Relaxed structures: Fm-3m Li2O(111) on Pbam Ca2SnO4(010)

2 cells of Li2O(111) on 1 of Ca2SnO4(010), with [10-1] along [001]; the film is strained by +2.8% and +1.2% in the plane and −0.8% along its normal. The learned potential PET-MAD placed the film on the substrate, for up to three pairs of terminations. DFT then relaxed up to 6 Å on each side of the interface, with the rest of the substrate held and the rest of the film rigid, and the same atoms of each slab alone.

The interface (8 Ca, 28 Li, 30 O and 4 Sn atoms), relaxed in r2SCAN+rVV10:
70
Lattice="3.2679 0 0 0 5.7479 0 0 0 50.4" pbc="T T F"
O 1.634 0.706 7.169
Ca 0.001 2.175 7.172
O 1.634 3.589 8.148
Ca 0.001 5.294 8.297
O 3.267 1.556 9.617
Sn 1.634 2.86 10.053
O 0 4.165 10.527
Ca 0 0.403 11.81
O 1.634 2.088 11.922
O 1.634 4.962 13.021
Ca 0 3.277 13.133
O 0 1.305 14.416
Sn 1.634 0 14.892
O 0 4.443 15.367
Ca 0 2.471 16.65
O 1.634 0.786 16.762
O 1.634 3.66 17.861
Ca 0 5.345 17.973
O 0 1.569 19.257
Sn 1.634 2.874 19.732
O 0 4.176 20.205
Ca 0 0.413 21.488
O 1.634 2.102 21.604
Ca 3.268 3.321 22.737
O 1.634 5.031 22.675
O 3.267 1.257 24.254
Sn 1.633 5.676 24.632
O 3.267 4.33 24.815
Li 0.004 2.611 25.546
Li 3.266 4.615 26.669
O 1.632 5.731 26.728
O 3.265 2.87 27.291
Li 3.264 1.06 27.473
Li 1.631 3.327 27.791
Li 1.631 5.585 28.894
Li 3.265 2.747 29.138
O 3.264 0.774 29.59
O 1.631 3.68 29.7
Li 1.631 1.705 30.287
Li 3.264 4.658 30.302
Li 3.264 0.784 31.606
Li 1.63 3.658 31.606
O 1.63 1.742 32.259
O 3.264 4.616 32.259
Li 3.264 2.7 32.913
Li 1.63 5.574 32.913
Li 1.63 1.742 34.22
Li 3.264 4.616 34.22
O 3.264 2.7 34.874
O 1.63 5.574 34.874
Li 3.264 0.784 35.528
Li 1.63 3.658 35.528
Li 3.264 2.7 36.835
Li 1.63 5.574 36.835
O 3.264 0.784 37.489
O 1.63 3.658 37.489
Li 1.63 1.742 38.142
Li 3.264 4.616 38.142
Li 3.265 0.778 39.437
Li 1.631 3.652 39.437
O 1.636 1.736 40.08
O 0.002 4.61 40.08
Li 3.263 2.688 40.726
Li 1.629 5.562 40.726
Li 1.633 1.73 42.026
Li 3.267 4.604 42.026
O 3.266 2.684 42.678
O 1.632 5.558 42.678
Li 3.263 0.758 43.289
Li 1.629 3.632 43.289

The strained slab of Fm-3m Li2O(111) alone (28 Li and 14 O atoms), relaxed in r2SCAN+rVV10:
42
Lattice="3.2679 0 0 0 5.7479 0 0 0 30.24" pbc="T T F"
Li 1.629 1.767 6.682
Li 3.263 4.641 6.682
O 3.263 2.717 7.29
O 1.629 5.591 7.29
Li 3.263 0.799 7.948
Li 1.629 3.673 7.948
Li 3.262 2.712 9.253
Li 1.628 5.585 9.253
O 3.262 0.793 9.902
O 1.628 3.667 9.902
Li 1.628 1.748 10.552
Li 3.262 4.622 10.552
Li 3.262 0.786 11.852
Li 1.628 3.66 11.852
O 1.628 1.744 12.505
O 3.262 4.618 12.505
Li 3.262 2.702 13.159
Li 1.628 5.576 13.159
Li 1.628 1.744 14.467
Li 3.262 4.618 14.467
O 3.262 2.702 15.12
O 1.628 5.576 15.12
Li 3.262 0.786 15.774
Li 1.628 3.66 15.774
Li 3.262 2.702 17.081
Li 1.628 5.576 17.081
O 3.262 0.786 17.735
O 1.628 3.66 17.735
Li 1.628 1.744 18.389
Li 3.262 4.618 18.389
Li 3.262 0.781 19.683
Li 1.628 3.654 19.683
O 1.633 1.738 20.326
O 3.267 4.612 20.326
Li 3.26 2.69 20.973
Li 1.626 5.564 20.973
Li 1.63 1.732 22.273
Li 3.264 4.606 22.273
O 3.264 2.686 22.924
O 1.63 5.56 22.924
Li 3.26 0.76 23.536
Li 1.626 3.635 23.536

The interface (8 Ca, 28 Li, 30 O and 4 Sn atoms), relaxed in r2SCAN+rVV10:
70
Lattice="3.2679 0 0 0 5.7479 0 0 0 50.4" pbc="T T F"
O 1.631 3.879 6.996
Ca 3.266 5.237 7.233
O 0 1.515 8.302
Sn 1.634 2.851 8.732
O 3.267 4.139 9.312
Ca 0.001 0.41 10.553
O 1.634 2.075 10.613
O 1.633 4.96 11.73
Ca 0 3.277 11.827
O 0 1.305 13.11
Sn 1.634 0 13.585
O 0 4.443 14.061
Ca 0 2.471 15.344
O 1.634 0.786 15.456
O 1.634 3.66 16.555
Ca 0 5.345 16.667
O 0 1.569 17.95
Sn 1.634 2.874 18.426
O 0 4.179 18.901
Ca 3.267 0.434 20.198
O 1.633 2.111 20.285
Ca 3.267 3.33 21.483
O 1.633 4.969 21.479
O 3.267 1.352 22.56
Sn 1.633 0.253 23.231
O 3.267 4.801 24.036
O 1.632 1.318 24.993
Li 3.266 0.458 25.398
Ca 3.266 3.022 25.601
Li 1.632 0.207 26.779
O 1.632 3.964 27.102
O 3.266 0.981 27.305
Li 1.632 2.108 27.849
Li 3.266 4.8 27.86
Li 3.266 1.056 29.17
Li 1.632 3.949 29.21
O 1.632 2.044 29.832
O 3.266 4.877 29.83
Li 1.632 0.118 30.478
Li 3.265 2.973 30.485
Li 1.631 2.021 31.787
Li 3.265 4.895 31.787
O 1.631 0.105 32.44
O 3.265 2.979 32.44
Li 3.265 1.063 33.094
Li 1.631 3.937 33.094
Li 1.631 0.105 34.401
Li 3.265 2.979 34.401
O 3.265 1.063 35.055
O 1.631 3.937 35.055
Li 1.631 2.021 35.709
Li 3.265 4.895 35.709
Li 3.265 1.063 37.016
Li 1.631 3.937 37.016
O 1.631 2.021 37.67
O 3.265 4.895 37.67
Li 1.631 0.105 38.323
Li 3.265 2.979 38.323
Li 1.632 2.015 39.618
Li 3.266 4.889 39.618
O 1.637 0.099 40.261
O 0.003 2.973 40.261
Li 3.264 1.051 40.907
Li 1.63 3.925 40.907
Li 1.634 0.093 42.207
Li 0 2.967 42.207
O 3.267 1.047 42.859
O 1.633 3.921 42.859
Li 1.63 1.996 43.47
Li 3.264 4.87 43.47

The interface (8 Ca, 28 Li, 30 O and 4 Sn atoms), relaxed in r2SCAN+rVV10:
70
Lattice="3.2679 0 0 0 5.7479 0 0 0 50.4" pbc="T T F"
O 0 1.084 6.824
Sn 1.633 5.712 7.435
O 0 4.421 7.803
Ca 0 2.467 9.005
O 1.632 0.795 9.26
O 1.632 3.655 10.271
Ca 3.267 5.342 10.457
O 0 1.569 11.703
Sn 1.634 2.874 12.145
O 0 4.179 12.62
Ca 0 0.403 13.904
O 1.634 2.088 14.016
O 1.634 4.962 15.115
Ca 0 3.277 15.227
O 0 1.305 16.51
Sn 1.634 0 16.985
O 0 4.443 17.461
Ca 0 2.471 18.744
O 1.634 0.786 18.856
O 1.634 3.66 19.933
Ca 0 5.346 20.042
O 0 1.591 21.344
Sn 1.634 2.903 21.81
O 0 4.205 22.242
Ca 0.001 0.463 23.506
O 1.635 2.174 23.72
Ca 0.001 3.559 24.74
O 1.635 5.086 24.668
Li 1.636 5.124 26.495
Li 0.007 1.802 26.99
O 0.006 3.802 27.241
O 1.641 1.006 27.475
Li 1.641 3.008 27.92
Li 0.004 5.658 28.07
Li 1.64 1.011 29.339
Li 0.007 3.804 29.344
O 0.006 0.003 29.995
O 1.641 2.911 29.974
Li 0.006 1.931 30.636
Li 1.641 4.819 30.627
Li 0.007 0.027 31.937
Li 1.641 2.901 31.937
O 0.007 1.943 32.591
O 1.641 4.817 32.591
Li 1.641 0.985 33.245
Li 0.007 3.859 33.245
Li 0.007 1.943 34.552
Li 1.641 4.817 34.552
O 1.641 0.985 35.206
O 0.007 3.859 35.206
Li 0.007 0.027 35.859
Li 1.641 2.901 35.859
Li 1.641 0.985 37.167
Li 0.007 3.859 37.167
O 0.007 0.027 37.821
O 1.641 2.901 37.821
Li 0.007 1.943 38.474
Li 1.641 4.817 38.474
Li 0.007 0.033 39.769
Li 1.641 2.907 39.769
O 0.012 1.949 40.412
O 1.646 4.823 40.412
Li 1.639 0.997 41.058
Li 0.005 3.871 41.058
Li 0.009 1.955 42.358
Li 1.643 4.829 42.358
O 1.642 1.001 43.01
O 0.008 3.875 43.01
Li 0.005 0.053 43.621
Li 1.639 2.927 43.621
